Relaxed structures from a DFT study of these cases:
- the reaction O-H* + Ru(tmm)(CO)3 → O-Ru(CO)3(tmm·H)* (Ru(tmm)(CO)3 = tricarbonyl(trimethylenemethane)ruthenium) at a full inhibitor layer of bis(dimethylamino)dimethylsilane (bound by SiMe2(NMe2)2 + H* → SiC4H12N* + C2H7N; 2.3 per nm²), less one molecule per cell, on hydroxylated monoclinic ZrO2(-111), with 4.5 bridging OH per nm²
- tricarbonyl(trimethylenemethane)ruthenium adsorbed on a full inhibitor layer of bis(dimethylamino)dimethylsilane (bound by SiMe2(NMe2)2 + H* → SiC4H12N* + C2H7N; 2.3 per nm²), less one molecule per cell, on hydroxylated monoclinic ZrO2(-111), with 4.5 bridging OH per nm²
- the reaction Ru(tmm)(CO)3 → Ru(tmm)(CO)2* + CO (Ru(tmm)(CO)3 = tricarbonyl(trimethylenemethane)ruthenium) at a full inhibitor layer of bis(dimethylamino)dimethylsilane (bound by SiMe2(NMe2)2 + H* → SiC4H12N* + C2H7N; 2.3 per nm²), less one molecule per cell, on hydroxylated monoclinic ZrO2(-111), with 4.5 bridging OH per nm²
- the reaction O-H* + Ru(tmm)(CO)3 → O-Ru(CO)3(tmm·H)* (Ru(tmm)(CO)3 = tricarbonyl(trimethylenemethane)ruthenium) at a full inhibitor layer of bis(dimethylamino)dimethylsilane (bound by SiMe2(NMe2)2 + H* → SiC4H12N* + C2H7N; 2.3 per nm²) on hydroxylated monoclinic ZrO2(-111), with 4.5 bridging OH per nm²
- tricarbonyl(trimethylenemethane)ruthenium adsorbed on a full inhibitor layer of bis(dimethylamino)dimethylsilane (bound by SiMe2(NMe2)2 + H* → SiC4H12N* + C2H7N; 2.3 per nm²) on hydroxylated monoclinic ZrO2(-111), with 4.5 bridging OH per nm²
- the reaction Ru(tmm)(CO)3 → Ru(tmm)(CO)2* + CO (Ru(tmm)(CO)3 = tricarbonyl(trimethylenemethane)ruthenium) at a full inhibitor layer of bis(dimethylamino)dimethylsilane (bound by SiMe2(NMe2)2 + H* → SiC4H12N* + C2H7N; 2.3 per nm²) on hydroxylated monoclinic ZrO2(-111), with 4.5 bridging OH per nm²

They can include metastable forms and reference structures, such as a clean host or a free molecule. Learned potentials proposed many of the starting structures, and made any amorphous part.

A slab (C19H51N3O81RuSi3Zr36), relaxed in r2SCAN+rVV10 with the first 45 atoms held:
194
Lattice="11.9703 0 0 -4.9808 11.1149 0 0 0 32.5" pbc="T T F"
H 0.136 2.003 6.001
H 6.455 5.707 6.001
H 0.808 9.414 6
H 7.439 2.711 6.131
H 1.79 6.416 6.131
H -3.862 10.115 6.135
O -0.314 2.757 6.399
O 6.005 6.461 6.4
O 0.357 10.167 6.4
O 7.946 3.331 6.665
O 2.297 7.037 6.664
O -3.355 10.739 6.665
O 10.665 0.424 7.316
O 5.014 4.129 7.315
O -0.636 7.834 7.316
O 4.149 0.677 7.63
O 8.146 0.699 7.563
Zr 9.684 2.355 7.648
O -1.501 4.382 7.631
O 2.496 4.404 7.561
Zr 4.033 6.059 7.648
O -3.155 8.109 7.562
O 4.819 8.087 7.63
Zr -1.617 9.764 7.648
Zr 3.741 2.632 8.046
Zr -1.91 6.337 8.046
Zr 4.411 10.042 8.046
Zr 6.226 0.108 8.101
Zr 0.575 3.813 8.1
Zr 6.894 7.518 8.101
O 1.751 2.014 8.175
O 8.07 5.719 8.178
O 2.42 9.424 8.178
Zr 0.501 0.4 8.405
Zr 6.821 4.106 8.405
Zr 1.17 7.811 8.405
O 5.89 2.14 8.743
O 0.24 5.845 8.743
O 6.559 9.55 8.743
O -0.659 2.231 9.026
O 5.661 5.936 9.027
O 0.01 9.641 9.027
O 8.57 3.07 9.241
O 2.919 6.775 9.241
O -2.731 10.48 9.241
O 3.789 2.992 9.989
O -1.861 6.697 9.989
O 4.459 10.402 9.989
O 6.674 0.177 10.312
O 1.024 3.882 10.311
O 7.344 7.587 10.311
O 0.248 0.315 10.539
O 6.568 4.019 10.539
O 0.917 7.724 10.539
Zr 5.556 2.028 10.85
Zr -0.094 5.733 10.85
Zr 6.226 9.437 10.85
O 4.254 0.467 11.098
O -1.397 4.172 11.096
O 4.924 7.876 11.099
Zr -0.269 2.323 11.161
Zr 6.05 6.028 11.162
Zr 0.4 9.732 11.162
Zr 8.617 3.537 11.27
Zr 2.967 7.241 11.271
Zr -2.683 10.946 11.271
O 9.733 1.734 11.389
O 4.083 5.439 11.388
O -1.567 9.144 11.389
Zr 8.428 0.16 11.576
Zr 2.778 3.866 11.577
Zr -2.872 7.569 11.576
O 1.805 1.85 11.896
O 8.123 5.555 11.895
O 2.473 9.258 11.896
O 7.296 1.984 12.079
O 1.646 5.689 12.078
O -4.003 9.394 12.077
O 4.588 2.998 12.428
O -1.064 6.7 12.428
O 5.256 10.406 12.427
O -0.231 2.7 13.184
O 6.083 6.394 13.189
O 0.436 10.106 13.187
O 8.901 3.617 13.497
O 3.255 7.317 13.501
O -2.395 11.026 13.499
O 8.103 0.022 13.671
O 2.454 3.731 13.674
O -3.199 7.433 13.672
Zr 1.503 1.746 14.043
Zr 7.821 5.45 14.045
Zr 2.171 9.155 14.045
Zr 7.705 1.992 14.361
Zr 4.572 3.278 14.385
Zr 2.054 5.701 14.365
Zr -1.08 6.982 14.386
Zr -3.596 9.404 14.361
Zr 5.239 10.687 14.384
O 5.702 1.444 14.495
O 0.053 5.149 14.494
O 6.37 8.854 14.49
O 0.281 0.146 14.555
O 6.603 3.848 14.571
O 0.95 7.556 14.558
Zr -1.293 3.572 14.747
O 9.816 1.603 14.81
O 4.164 5.304 14.835
Zr 5.029 7.275 14.755
O -1.486 9.009 14.819
Zr -0.623 10.98 14.753
O 3.305 1.752 15.114
O -2.346 5.452 15.115
O 3.974 9.159 15.116
O 0.489 2.733 15.726
O 6.816 6.442 15.724
O 1.163 10.141 15.725
H 1.012 3.455 16.116
H 7.342 7.166 16.11
H 1.691 10.863 16.113
O 7.714 1.535 16.39
O 2.046 5.287 16.402
O -3.602 8.964 16.39
H 11.15 0.71 16.751
H -0.17 8.07 16.824
H 5.462 4.37 16.852
H 1.454 0.486 16.968
H 7.77 4.177 16.971
H -1.467 6.844 16.998
H 2.171 7.956 17.024
H 4.949 10.543 17.039
H 4.168 3.149 17.053
N 9.689 3.304 17.236
N 4.071 7.024 17.24
N -1.608 10.721 17.22
C 10.317 0.397 17.384
H 2.738 1.625 17.353
Si 8.941 1.671 17.439
C 4.588 4.086 17.443
H 9.047 5.32 17.371
C -1.047 7.775 17.405
Si -2.379 9.098 17.446
H 3.491 9.06 17.395
Si 3.265 5.419 17.459
C 2.357 0.629 17.563
C 8.667 4.321 17.574
C 3.087 8.071 17.604
H 5.027 0.774 17.85
H -0.642 4.482 17.886
H 5.736 8.15 17.921
H -0.381 2.738 17.989
H 5.965 6.398 17.962
H 0.286 10.142 17.978
C -1.12 3.525 18.124
C 5.242 7.194 18.127
C -0.442 10.941 18.102
H 10.716 0.2 18.382
H -0.71 7.521 18.413
H 4.931 3.849 18.455
H 2.088 0.567 18.626
H 8.39 4.256 18.635
H 2.837 8.009 18.671
C 8.185 1.534 19.152
H -1.428 3.56 19.178
C 2.499 5.374 19.171
H 4.939 7.2 19.184
C -3.13 9.021 19.161
H -0.748 10.991 19.156
H 7.804 0.511 19.258
H 7.337 2.207 19.293
H 1.63 6.031 19.25
H -3.455 7.991 19.342
H -4.009 9.659 19.261
H 2.157 4.352 19.37
H 8.9 1.697 19.963
H 3.207 5.637 19.962
H -2.418 9.276 19.951
O 5.22 9.815 20.319
O 0.615 8.667 20.362
C 1.5 8.925 21.041
C 4.328 9.626 21.01
Ru 2.927 9.274 22.262
H 2.674 6.432 22.39
H 4.46 6.864 22.367
C 2.483 11.106 22.59
C 3.454 7.131 22.666
O 7.196 1.078 22.826
H 1.116 7.706 23.818
C 3.273 7.947 23.826
H 5.297 8.725 23.757
C 4.272 8.95 24.025
C 1.929 8.379 24.058
H 4.135 9.673 24.819
H 1.74 9.09 24.853

A slab (C19H51N3O81RuSi3Zr36), relaxed in r2SCAN+rVV10 with the first 45 atoms held:
194
Lattice="11.9703 0 0 -4.9808 11.1149 0 0 0 32.5" pbc="T T F"
H 0.136 2.003 6.001
H 6.455 5.707 6.001
H 0.808 9.414 6
H 7.439 2.711 6.131
H 1.79 6.416 6.131
H -3.862 10.115 6.135
O -0.314 2.757 6.399
O 6.005 6.461 6.4
O 0.357 10.167 6.4
O 7.946 3.331 6.665
O 2.297 7.037 6.664
O -3.355 10.739 6.665
O 10.665 0.424 7.316
O 5.014 4.129 7.315
O -0.636 7.834 7.316
O 4.149 0.677 7.63
O 8.146 0.699 7.563
Zr 9.684 2.355 7.648
O -1.501 4.382 7.631
O 2.496 4.404 7.561
Zr 4.033 6.059 7.648
O -3.155 8.109 7.562
O 4.819 8.087 7.63
Zr -1.617 9.764 7.648
Zr 3.741 2.632 8.046
Zr -1.91 6.337 8.046
Zr 4.411 10.042 8.046
Zr 6.226 0.108 8.101
Zr 0.575 3.813 8.1
Zr 6.894 7.518 8.101
O 1.751 2.014 8.175
O 8.07 5.719 8.178
O 2.42 9.424 8.178
Zr 0.501 0.4 8.405
Zr 6.821 4.106 8.405
Zr 1.17 7.811 8.405
O 5.89 2.14 8.743
O 0.24 5.845 8.743
O 6.559 9.55 8.743
O -0.659 2.231 9.026
O 5.661 5.936 9.027
O 0.01 9.641 9.027
O 8.57 3.07 9.241
O 2.919 6.775 9.241
O -2.731 10.48 9.241
O 3.789 2.992 9.989
O -1.861 6.697 9.989
O 4.459 10.402 9.989
O 6.674 0.177 10.312
O 1.024 3.882 10.311
O 7.344 7.587 10.311
O 0.248 0.314 10.539
O 6.568 4.019 10.539
O 0.917 7.724 10.54
Zr 5.556 2.027 10.85
Zr -0.094 5.732 10.85
Zr 6.226 9.437 10.85
O 4.254 0.466 11.099
O -1.396 4.172 11.097
O 4.923 7.877 11.097
Zr -0.269 2.323 11.162
Zr 6.051 6.028 11.161
Zr 0.4 9.733 11.162
Zr 8.618 3.536 11.27
Zr 2.966 7.241 11.271
Zr -2.684 10.945 11.271
O 9.734 1.734 11.389
O 4.083 5.439 11.389
O -1.568 9.143 11.388
Zr 8.428 0.16 11.576
Zr 2.778 3.865 11.577
Zr -2.873 7.57 11.577
O 1.804 1.849 11.896
O 8.124 5.555 11.896
O 2.472 9.26 11.895
O 7.297 1.984 12.077
O 1.646 5.688 12.079
O -4.004 9.394 12.078
O 4.586 2.996 12.427
O -1.062 6.702 12.429
O 5.257 10.406 12.427
O -0.233 2.697 13.187
O 6.088 6.403 13.185
O 0.433 10.1 13.188
O 8.905 3.615 13.499
O 3.251 7.319 13.497
O -2.395 11.022 13.501
O 8.102 0.024 13.671
O 2.453 3.728 13.673
O -3.196 7.436 13.674
Zr 1.502 1.745 14.045
Zr 7.823 5.451 14.044
Zr 2.17 9.155 14.044
Zr 7.704 1.994 14.36
Zr 4.57 3.276 14.384
Zr 2.054 5.697 14.365
Zr -1.078 6.982 14.386
Zr -3.596 9.405 14.365
Zr 5.241 10.688 14.385
O 5.701 1.444 14.489
O 0.053 5.148 14.5
O 6.373 8.854 14.495
O 0.281 0.146 14.558
O 6.601 3.851 14.556
O 0.952 7.553 14.57
Zr 5.027 7.277 14.747
O 9.814 1.6 14.819
Zr -1.293 3.568 14.754
O 4.165 5.307 14.815
O -1.485 9.008 14.834
Zr -0.622 10.979 14.755
O 3.304 1.749 15.116
O -2.345 5.455 15.116
O 3.974 9.158 15.11
O 0.494 2.729 15.726
O 6.811 6.437 15.725
O 1.167 10.146 15.723
H 1.021 3.449 16.116
H 7.334 7.159 16.115
H 1.692 10.871 16.108
O 7.697 1.555 16.39
O 2.064 5.251 16.398
O -3.604 8.992 16.401
H 11.127 0.648 16.823
H 5.501 4.414 16.765
H -0.19 8.072 16.854
H 1.503 0.546 17.023
H 4.269 3.142 17.044
H 7.785 4.194 16.974
H 2.131 7.898 16.968
H 4.841 10.544 16.979
H -1.484 6.853 17.056
N 9.699 3.303 17.225
N 4.049 7.021 17.228
N -1.578 10.728 17.241
C 10.245 0.353 17.397
H 2.825 1.649 17.392
Si 8.921 1.683 17.445
C 4.662 4.107 17.394
H 9.075 5.325 17.365
Si 3.295 5.391 17.442
C -1.064 7.79 17.445
H 3.411 9.038 17.365
Si -2.387 9.124 17.461
C 2.42 0.661 17.603
C 8.688 4.33 17.571
C 3.03 8.04 17.569
H 5.064 0.739 17.929
H -0.613 4.46 17.863
H 5.697 8.194 17.867
H -0.38 2.711 17.981
H 5.947 6.449 17.984
H 0.317 10.102 17.958
C -1.106 3.512 18.109
C 5.213 7.242 18.113
C -0.408 10.895 18.129
H 10.577 0.085 18.403
H 5.053 3.904 18.394
H -0.722 7.554 18.458
H 8.418 4.266 18.633
H 2.756 7.976 18.631
H 2.17 0.601 18.67
C 8.17 1.603 19.16
H -1.412 3.558 19.164
C 2.553 5.285 19.163
H 4.906 7.288 19.167
C -3.16 9.079 19.169
H -4.033 9.731 19.238
H -0.71 10.892 19.186
H 7.841 0.574 19.339
H 7.293 2.244 19.261
H 2.2 4.26 19.321
H 1.692 5.945 19.289
H -3.502 8.057 19.365
H 8.882 1.853 19.951
H 3.277 5.5 19.954
H -2.464 9.342 19.97
O 4.511 2.4 20.349
O -0.077 1.125 20.361
C 0.822 1.336 21.038
C 3.634 2.124 21.029
Ru 2.227 1.737 22.266
H 0.604 4.084 22.358
H 2.37 4.586 22.354
C -2.233 11.043 22.61
C 1.622 3.861 22.652
O -1.921 9.97 22.854
H -0.144 2.207 23.784
C 1.849 3.068 23.819
H 3.995 3.39 23.781
C 0.893 2.027 24.04
C 3.211 2.689 24.039
H 1.069 1.318 24.84
H 3.436 1.995 24.839

A slab (C19H51N3O81RuSi3Zr36), relaxed in r2SCAN+rVV10 with the first 45 atoms held:
194
Lattice="11.9703 0 0 -4.9808 11.1149 0 0 0 32.5" pbc="T T F"
H 0.136 2.003 6.001
H 6.455 5.707 6.001
H 0.808 9.414 6
H 7.439 2.711 6.131
H 1.79 6.416 6.131
H -3.862 10.115 6.135
O -0.314 2.757 6.399
O 6.005 6.461 6.4
O 0.357 10.167 6.4
O 7.946 3.331 6.665
O 2.297 7.037 6.664
O -3.355 10.739 6.665
O 10.665 0.424 7.316
O 5.014 4.129 7.315
O -0.636 7.834 7.316
O 4.149 0.677 7.63
O 8.146 0.699 7.563
Zr 9.684 2.355 7.648
O -1.501 4.382 7.631
O 2.496 4.404 7.561
Zr 4.033 6.059 7.648
O -3.155 8.109 7.562
O 4.819 8.087 7.63
Zr -1.617 9.764 7.648
Zr 3.741 2.632 8.046
Zr -1.91 6.337 8.046
Zr 4.411 10.042 8.046
Zr 6.226 0.108 8.101
Zr 0.575 3.813 8.1
Zr 6.894 7.518 8.101
O 1.751 2.014 8.175
O 8.07 5.719 8.178
O 2.42 9.424 8.178
Zr 0.501 0.4 8.405
Zr 6.821 4.106 8.405
Zr 1.17 7.811 8.405
O 5.89 2.14 8.743
O 0.24 5.845 8.743
O 6.559 9.55 8.743
O -0.659 2.231 9.026
O 5.661 5.936 9.027
O 0.01 9.641 9.027
O 8.57 3.07 9.241
O 2.919 6.775 9.241
O -2.731 10.48 9.241
O 3.789 2.991 9.989
O -1.861 6.697 9.989
O 4.459 10.402 9.989
O 6.674 0.177 10.312
O 1.024 3.882 10.311
O 7.344 7.587 10.312
O 0.248 0.314 10.539
O 6.568 4.019 10.539
O 0.917 7.724 10.539
Zr 5.556 2.028 10.85
Zr -0.095 5.733 10.85
Zr 6.226 9.437 10.85
O 4.254 0.467 11.099
O -1.396 4.172 11.099
O 4.924 7.877 11.099
Zr -0.269 2.323 11.162
Zr 6.05 6.028 11.163
Zr 0.4 9.733 11.163
Zr 8.617 3.537 11.27
Zr 2.967 7.242 11.271
Zr -2.684 10.946 11.271
O 9.733 1.734 11.389
O 4.083 5.439 11.389
O -1.568 9.144 11.389
Zr 8.428 0.16 11.576
Zr 2.778 3.865 11.576
Zr -2.873 7.57 11.577
O 1.804 1.849 11.897
O 8.124 5.555 11.897
O 2.473 9.259 11.897
O 7.297 1.984 12.078
O 1.647 5.689 12.077
O -4.004 9.394 12.078
O 4.588 2.998 12.428
O -1.063 6.704 12.427
O 5.257 10.407 12.427
O -0.234 2.693 13.186
O 6.085 6.398 13.188
O 0.435 10.104 13.188
O 8.903 3.615 13.499
O 3.254 7.32 13.5
O -2.397 11.023 13.501
O 8.103 0.024 13.671
O 2.452 3.728 13.671
O -3.198 7.435 13.673
Zr 1.501 1.745 14.045
Zr 7.82 5.451 14.045
Zr 2.17 9.156 14.046
Zr 7.704 1.994 14.36
Zr 4.571 3.277 14.385
Zr 2.053 5.699 14.36
Zr -1.079 6.983 14.385
Zr -3.596 9.403 14.366
Zr 5.241 10.687 14.384
O 5.702 1.443 14.493
O 0.051 5.148 14.487
O 6.371 8.853 14.494
O 0.281 0.145 14.565
O 6.602 3.849 14.565
O 0.951 7.555 14.563
O 9.815 1.6 14.824
Zr -1.293 3.572 14.751
O 4.165 5.303 14.825
Zr 5.026 7.275 14.755
O -1.485 9.009 14.827
Zr -0.624 10.98 14.755
O 3.305 1.75 15.115
O -2.345 5.456 15.114
O 3.975 9.162 15.115
O 0.491 2.735 15.725
O 6.814 6.439 15.726
O 1.163 10.144 15.726
H 1.017 3.458 16.112
H 7.339 7.162 16.114
H 1.689 10.866 16.114
O 7.704 1.555 16.39
O 2.044 5.264 16.387
O -3.599 8.97 16.397
H 11.132 0.694 16.809
H 5.467 4.377 16.848
H -0.175 8.087 16.841
H 1.47 0.508 16.985
H 4.186 3.143 17.05
H 7.781 4.211 16.976
H 2.145 7.93 16.986
H -1.45 6.848 17.058
H 4.899 10.556 17.073
N 9.695 3.322 17.23
N 4.052 7.018 17.225
N -1.6 10.725 17.237
C 10.28 0.402 17.427
H 2.765 1.636 17.368
Si 8.924 1.702 17.444
C 4.594 4.086 17.437
H 9.071 5.345 17.357
C -1.042 7.795 17.439
H 3.45 9.047 17.365
Si 3.257 5.406 17.451
Si -2.382 9.109 17.459
C 2.375 0.643 17.58
C 8.684 4.351 17.571
C 3.054 8.056 17.576
H 5.042 0.76 17.882
H -0.622 4.482 17.878
H 5.704 8.16 17.906
H -0.381 2.736 17.984
H 5.943 6.41 17.973
H 0.29 10.126 17.993
C -1.111 3.531 18.118
C 5.213 7.203 18.122
C -0.434 10.928 18.124
H 10.656 0.205 18.436
H 4.935 3.857 18.452
H -0.689 7.573 18.451
H 2.107 0.588 18.643
H 8.417 4.296 18.634
H 2.792 7.995 18.639
C 8.142 1.617 19.146
H -1.418 3.572 19.172
C 2.473 5.348 19.15
H 1.605 6.006 19.224
H 4.898 7.22 19.174
C -3.159 9.042 19.164
H -4.027 9.701 19.24
H -0.74 10.97 19.178
H 7.738 0.607 19.275
H 7.303 2.308 19.251
H 2.123 4.326 19.329
H -3.508 8.019 19.34
H 8.848 1.796 19.962
H 3.167 5.592 19.958
H -2.462 9.288 19.97
H 4.329 10.101 20.034
H 5.783 9.118 20.577
O 1.082 8.434 20.739
C 4.899 9.681 20.853
C 2.04 8.489 21.365
H 7.996 0.263 21.711
O 4.814 5.88 22.059
C 4.869 10.328 22.128
C 4.339 6.914 22.189
Ru 3.633 8.678 22.409
C 3.616 10.918 22.485
H 6.414 9.045 22.95
C 5.52 9.611 23.18
H 8.475 0.202 23.484
C 2.802 8.379 24.107
H 5.439 9.984 24.194
O 2.318 8.236 25.133

A slab (C15H40N2O81RuSi2Zr36), relaxed in r2SCAN+rVV10 with the first 45 atoms held:
177
Lattice="11.9703 0 0 -4.9808 11.1149 0 0 0 30" pbc="T T F"
H 0.136 2.003 6.001
H 6.455 5.707 6.001
H 0.808 9.414 6
H 7.439 2.711 6.131
H 1.79 6.416 6.131
H -3.862 10.115 6.135
O -0.314 2.757 6.399
O 6.005 6.461 6.4
O 0.357 10.167 6.4
O 7.946 3.331 6.665
O 2.297 7.037 6.664
O -3.355 10.739 6.665
O 10.665 0.424 7.316
O 5.014 4.129 7.315
O -0.636 7.834 7.316
O 4.149 0.677 7.63
O 8.146 0.699 7.563
Zr 9.684 2.355 7.648
O -1.501 4.382 7.631
O 2.496 4.404 7.561
Zr 4.033 6.059 7.648
O -3.155 8.109 7.562
O 4.819 8.087 7.63
Zr -1.617 9.764 7.648
Zr 3.741 2.632 8.046
Zr -1.91 6.337 8.046
Zr 4.411 10.042 8.046
Zr 6.226 0.108 8.101
Zr 0.575 3.813 8.1
Zr 6.894 7.518 8.101
O 1.751 2.014 8.175
O 8.07 5.719 8.178
O 2.42 9.424 8.178
Zr 0.501 0.4 8.405
Zr 6.821 4.106 8.405
Zr 1.17 7.811 8.405
O 5.89 2.14 8.743
O 0.24 5.845 8.743
O 6.559 9.55 8.743
O -0.659 2.231 9.026
O 5.661 5.936 9.027
O 0.01 9.641 9.027
O 8.57 3.07 9.241
O 2.919 6.775 9.241
O -2.731 10.48 9.241
O 3.788 2.989 9.991
O -1.859 6.696 9.992
O 4.455 10.401 9.988
O 6.673 0.175 10.308
O 1.023 3.881 10.317
O 7.343 7.584 10.311
O 0.247 0.315 10.538
O 6.569 4.021 10.541
O 0.919 7.723 10.536
Zr 5.554 2.028 10.851
Zr -0.1 5.736 10.861
Zr 6.226 9.437 10.851
O 4.258 0.464 11.106
O -1.397 4.174 11.105
O 4.922 7.877 11.102
Zr 0.404 9.726 11.139
Zr -0.268 2.322 11.164
Zr 6.053 6.028 11.162
Zr 8.616 3.54 11.273
Zr 2.97 7.239 11.271
Zr -2.688 10.943 11.272
O 9.731 1.739 11.386
O 4.082 5.437 11.387
O -1.563 9.144 11.382
Zr 8.428 0.164 11.575
Zr 2.777 3.861 11.581
Zr -2.868 7.572 11.582
O 1.804 1.843 11.903
O 8.128 5.561 11.903
O 2.467 9.26 11.902
O 7.295 1.984 12.074
O 1.649 5.689 12.079
O -4.006 9.391 12.069
O 4.584 2.995 12.434
O -1.053 6.719 12.446
O 5.25 10.423 12.42
O -0.235 2.691 13.188
O 6.083 6.39 13.183
O 0.42 10.082 13.178
O 8.9 3.613 13.501
O 3.254 7.319 13.503
O -2.395 10.994 13.486
O 8.095 0.023 13.676
O 2.447 3.722 13.677
O -3.168 7.457 13.679
Zr 1.499 1.733 14.055
Zr 7.812 5.455 14.052
Zr 2.185 9.149 14.054
Zr 7.708 2.003 14.366
Zr 4.56 3.269 14.394
Zr 2.046 5.698 14.354
Zr -1.085 6.996 14.422
O 6.343 8.852 14.423
Zr -3.623 9.4 14.392
Zr 5.232 10.687 14.379
O 5.705 1.441 14.477
O 0.043 5.159 14.479
O 0.946 7.565 14.545
O 0.273 0.142 14.567
O 6.595 3.851 14.563
Zr -1.29 3.576 14.747
Zr -0.599 10.967 14.671
O 9.814 1.602 14.827
O 4.159 5.295 14.82
Zr 5.03 7.266 14.755
O -1.531 9.053 15.033
O 3.296 1.719 15.117
O -2.349 5.458 15.105
O 3.971 9.16 15.128
O 0.495 2.736 15.72
O 6.812 6.454 15.711
O 1.139 10.14 15.736
H 1.026 3.453 16.11
H 7.327 7.216 16.076
H 1.658 10.867 16.122
O 7.703 1.61 16.4
O 2.037 5.261 16.383
O -3.879 8.808 16.363
H 5.421 4.262 16.826
H -3.038 8.751 16.827
H 11.129 0.666 16.866
H 7.848 4.292 17.007
O -0.529 6.897 17
H 2.163 7.922 16.978
H 4.834 10.58 17.042
H 4.091 3.083 17.098
N 9.736 3.339 17.237
N 4.061 6.988 17.218
O 3.844 0.053 17.363
C 10.24 0.396 17.441
C 4.546 4.024 17.438
Si 3.254 5.384 17.443
H 9.183 5.381 17.366
H 3.474 9.021 17.388
Si 8.923 1.735 17.458
C 8.765 4.4 17.589
C 3.069 8.029 17.577
H -0.536 4.432 17.881
C -0.696 7.612 17.883
H 5.739 8.11 17.869
H -0.361 2.68 17.981
H 5.943 6.361 17.963
C -1.06 3.501 18.12
C 5.229 7.169 18.106
C -1.144 10.3 18.116
H 10.561 0.148 18.458
H 4.907 3.82 18.451
H 2.807 7.953 18.637
H 8.507 4.349 18.657
H 8.403 7.372 18.895
H -3.948 9.159 19.038
C 8.156 1.693 19.168
H 7.275 2.334 19.234
H -1.364 3.547 19.175
C 2.476 5.347 19.152
H 1.601 5.998 19.224
H 4.922 7.208 19.161
H 2.136 4.325 19.35
C -3.324 8.328 19.343
Ru -1.127 8.808 19.294
H 7.83 0.669 19.375
H 8.852 1.974 19.964
H 3.17 5.616 19.952
C 0.623 9.142 20.008
H -1.951 6.318 20.421
O 1.635 9.354 20.496
C -2.674 8.354 20.615
C -1.739 7.295 20.838
H -2.854 10.508 20.798
C -2.245 9.648 21.048
H -1.129 7.313 21.732
H -1.65 9.727 21.949
